Relaxed structures: I4/mmm Hf3Te2(001) on P63/mmc AuSn(0001)

6 cells of Hf3Te2(001) on 5 of AuSn(0001), with [100] along [1-100]; the film is strained by +2.0% and −1.8% in the plane and +0.2% along its normal. The learned potential PET-MAD placed the film on the substrate, for up to three pairs of terminations. DFT then relaxed up to 6 Å on each side of the interface, with the rest of the substrate held and the rest of the film rigid, and the same atoms of each slab alone.

The interface (25 Au, 36 Hf, 25 Sn and 24 Te atoms), relaxed in r2SCAN+rVV10:
110
Lattice="0 7.5072 0 -10.8357 -3.7536 0 0 0 43.2" pbc="T T F"
Sn -8.675 -2.502 6.837
Sn -6.508 1.251 6.837
Sn -2.174 1.251 6.837
Sn -4.341 5.005 6.837
Sn -0.007 5.005 6.837
Au -8.675 0 8.023
Au -4.34 0 8.023
Au -0.006 0 8.023
Au -6.508 3.754 8.023
Au -2.173 3.754 8.023
Sn -6.504 -1.251 9.471
Sn -8.671 2.502 9.471
Sn -4.337 2.502 9.471
Sn -0.003 2.502 9.471
Sn -2.17 6.256 9.471
Au -8.671 -0.001 10.901
Au -4.337 -0.001 10.901
Au -0.003 -0.001 10.901
Au -6.504 3.753 10.901
Au -2.17 3.753 10.901
Sn -8.669 -2.502 12.309
Sn -6.501 1.251 12.309
Sn -2.167 1.251 12.309
Sn -4.334 5.005 12.309
Sn 0 5.005 12.309
Au -8.669 0 13.706
Au -4.334 0 13.706
Au 0 0 13.706
Au -6.501 3.754 13.706
Au -2.167 3.754 13.706
Sn -10.828 -1.318 15.135
Sn -6.481 -1.305 15.119
Sn -8.704 2.449 15.118
Sn -4.357 2.427 15.137
Sn -2.176 6.206 15.107
Au -8.664 -0.125 16.527
Au -6.505 3.627 16.531
Au -2.171 3.581 16.53
Au -4.324 -0.09 16.551
Au -0.033 7.429 16.553
Sn -8.538 -2.524 17.807
Sn -6.649 1.238 17.834
Sn -4.264 4.979 17.779
Sn -0.071 4.982 17.767
Sn -2.176 1.218 17.899
Au -10.656 -3.075 19.294
Au -4.528 0.65 19.293
Au -8.944 0.528 19.418
Au -6.266 4.327 19.41
Au -2.169 4.331 19.453
Te -7.572 -1.115 21.306
Te -3.959 -1.123 21.35
Te -7.595 2.638 21.299
Te -3.972 2.644 21.313
Te -0.367 2.643 21.316
Te -0.38 6.386 21.339
Hf -9.377 -2.988 22.605
Hf -9.399 0.765 22.566
Hf -5.793 0.77 22.609
Hf -5.771 4.513 22.571
Hf -2.169 4.516 22.576
Hf -2.166 0.77 22.659
Hf -7.591 -1.096 24.314
Hf -3.983 -1.096 24.332
Hf -7.583 2.656 24.311
Hf -3.98 2.651 24.319
Hf -0.358 2.655 24.318
Hf -0.349 6.415 24.327
Hf -9.393 -2.981 26.022
Hf -9.393 0.773 26.022
Hf -5.781 0.773 26.022
Hf -2.169 0.773 26.022
Hf -5.781 4.526 26.022
Hf -2.169 4.526 26.022
Te -7.586 -1.104 27.334
Te -3.974 -1.104 27.334
Te -7.586 2.649 27.334
Te -3.974 2.649 27.334
Te -0.362 2.649 27.334
Te -0.362 6.403 27.334
Te -9.392 -2.981 30.435
Te -9.392 0.773 30.435
Te -5.78 0.773 30.435
Te -2.168 0.773 30.435
Te -5.78 4.526 30.435
Te -2.168 4.526 30.435
Hf -7.587 -1.104 31.748
Hf -3.975 -1.104 31.748
Hf -7.587 2.65 31.748
Hf -3.975 2.65 31.748
Hf -0.363 2.65 31.748
Hf -0.363 6.403 31.748
Hf -9.392 -2.982 33.447
Hf -9.392 0.771 33.447
Hf -5.78 0.771 33.447
Hf -2.168 0.771 33.447
Hf -5.78 4.525 33.447
Hf -2.168 4.525 33.447
Hf -7.585 -1.106 35.131
Hf -3.973 -1.106 35.131
Hf -7.585 2.647 35.131
Hf -3.973 2.647 35.131
Hf -0.361 2.647 35.131
Hf -0.361 6.401 35.131
Te -9.387 -2.983 36.451
Te -9.387 0.77 36.451
Te -5.776 0.77 36.451
Te -2.164 0.77 36.451
Te -5.776 4.524 36.451
Te -2.164 4.524 36.451

The strained slab of I4/mmm Hf3Te2(001) alone (36 Hf and 24 Te atoms), relaxed in r2SCAN+rVV10:
60
Lattice="0 7.5072 0 -10.8357 -3.7536 0 0 0 28.8" pbc="T T F"
Te -7.586 -1.153 6.802
Te -3.974 -1.153 6.802
Te -7.586 2.601 6.802
Te -3.974 2.601 6.802
Te -0.362 2.601 6.802
Te -0.362 6.355 6.802
Hf -9.392 -3.029 8.139
Hf -9.392 0.724 8.139
Hf -5.78 0.724 8.139
Hf -2.168 0.724 8.139
Hf -5.78 4.478 8.139
Hf -2.168 4.478 8.139
Hf -7.586 -1.153 9.827
Hf -3.974 -1.153 9.827
Hf -7.586 2.601 9.827
Hf -3.974 2.601 9.827
Hf -0.362 2.601 9.827
Hf -0.362 6.355 9.827
Hf -9.392 -3.029 11.537
Hf -9.392 0.725 11.537
Hf -5.78 0.725 11.537
Hf -2.168 0.725 11.537
Hf -5.78 4.479 11.537
Hf -2.168 4.478 11.537
Te -7.585 -1.152 12.85
Te -3.974 -1.152 12.85
Te -7.585 2.602 12.85
Te -3.974 2.602 12.85
Te -0.362 2.602 12.85
Te -0.362 6.355 12.85
Te -9.392 -3.029 15.951
Te -9.392 0.725 15.951
Te -5.78 0.725 15.951
Te -2.168 0.725 15.951
Te -5.78 4.479 15.951
Te -2.168 4.479 15.951
Hf -7.586 -1.152 17.263
Hf -3.974 -1.152 17.263
Hf -7.586 2.602 17.263
Hf -3.974 2.602 17.263
Hf -0.362 2.602 17.263
Hf -0.362 6.355 17.263
Hf -9.391 -3.03 18.963
Hf -9.391 0.724 18.963
Hf -5.779 0.723 18.963
Hf -2.167 0.724 18.963
Hf -5.779 4.477 18.963
Hf -2.167 4.477 18.963
Hf -7.584 -1.154 20.646
Hf -3.973 -1.154 20.646
Hf -7.584 2.6 20.646
Hf -3.973 2.6 20.646
Hf -0.361 2.599 20.646
Hf -0.361 6.353 20.646
Te -9.387 -3.031 21.967
Te -9.387 0.723 21.967
Te -5.775 0.723 21.967
Te -2.163 0.723 21.967
Te -5.775 4.476 21.967
Te -2.163 4.476 21.967

The interface (25 Au, 36 Hf, 25 Sn and 24 Te atoms), relaxed in r2SCAN+rVV10:
110
Lattice="0 7.5072 0 -10.8357 -3.7536 0 0 0 43.2" pbc="T T F"
Au -8.675 -0.011 6.517
Au -4.34 -0.011 6.517
Au -6.508 3.743 6.517
Au -2.173 3.743 6.517
Au -0.006 7.496 6.517
Sn -8.673 -2.51 7.689
Sn -6.506 1.244 7.689
Sn -2.172 1.244 7.689
Sn -4.339 4.998 7.689
Sn -0.005 4.998 7.689
Au -10.833 -3.75 9.327
Au -8.666 0.003 9.327
Au -4.332 0.003 9.327
Au -6.499 3.757 9.327
Au -2.164 3.757 9.327
Sn -10.834 -1.25 10.685
Sn -6.499 -1.25 10.685
Sn -8.666 2.504 10.685
Sn -4.332 2.504 10.685
Sn -2.165 6.258 10.685
Au -8.669 0 12.125
Au -4.334 0 12.125
Au 0 0 12.125
Au -6.501 3.754 12.125
Au -2.167 3.754 12.125
Sn -8.669 -2.502 13.522
Sn -6.501 1.251 13.522
Sn -2.167 1.251 13.522
Sn -4.334 5.005 13.522
Sn 0 5.005 13.522
Au -8.695 -0.021 14.919
Au -4.351 -0.025 14.92
Au -6.519 3.748 14.908
Au -2.191 3.748 14.916
Au -0.015 7.493 14.916
Sn -6.526 -1.284 16.335
Sn -8.681 2.453 16.322
Sn -4.367 2.453 16.329
Sn -0.049 2.469 16.339
Sn -2.172 6.226 16.331
Au -6.518 3.731 17.737
Au -8.731 -0.07 17.772
Au -4.307 -0.065 17.78
Au -10.766 3.719 17.762
Au -2.271 3.729 17.757
Sn -6.522 1.18 18.846
Sn -2.101 1.196 18.917
Sn -0.092 4.94 18.923
Sn -8.616 -2.557 19.054
Sn -4.41 4.953 19.051
Te -10.114 -0.868 21.688
Te -6.485 -0.861 21.671
Te -2.862 -0.873 21.689
Te -10.103 2.862 21.703
Te -6.492 2.852 21.699
Te -2.879 2.863 21.705
Hf -8.287 -2.761 22.955
Hf -8.303 0.982 23.025
Hf -4.673 0.98 23.021
Hf -1.052 0.986 23.004
Hf -4.692 4.747 22.961
Hf -1.089 4.742 23.014
Hf -10.1 -0.896 24.705
Hf -6.487 -0.9 24.7
Hf -2.877 -0.895 24.706
Hf -10.093 2.871 24.709
Hf -6.487 2.876 24.706
Hf -2.882 2.867 24.709
Hf -8.293 -2.766 26.41
Hf -8.293 0.988 26.41
Hf -4.681 0.988 26.41
Hf -1.069 0.988 26.41
Hf -4.681 4.742 26.41
Hf -1.069 4.742 26.41
Te -10.099 -0.889 27.722
Te -6.487 -0.889 27.722
Te -2.875 -0.889 27.722
Te -10.099 2.865 27.722
Te -6.487 2.865 27.722
Te -2.875 2.865 27.722
Te -8.293 -2.765 30.823
Te -8.293 0.988 30.823
Te -4.681 0.988 30.823
Te -1.069 0.988 30.823
Te -4.681 4.742 30.823
Te -1.069 4.742 30.823
Hf -10.099 -0.889 32.136
Hf -6.487 -0.889 32.136
Hf -2.875 -0.889 32.136
Hf -10.099 2.865 32.136
Hf -6.487 2.865 32.136
Hf -2.875 2.865 32.136
Hf -8.292 -2.767 33.836
Hf -8.292 0.987 33.836
Hf -4.68 0.987 33.836
Hf -1.069 0.987 33.836
Hf -4.68 4.74 33.836
Hf -1.069 4.74 33.836
Hf -10.098 -0.891 35.519
Hf -6.486 -0.891 35.519
Hf -2.874 -0.891 35.519
Hf -10.098 2.862 35.519
Hf -6.486 2.862 35.519
Hf -2.874 2.862 35.519
Te -8.288 -2.768 36.839
Te -8.288 0.985 36.839
Te -4.676 0.985 36.839
Te -1.064 0.986 36.839
Te -4.676 4.739 36.839
Te -1.064 4.739 36.839
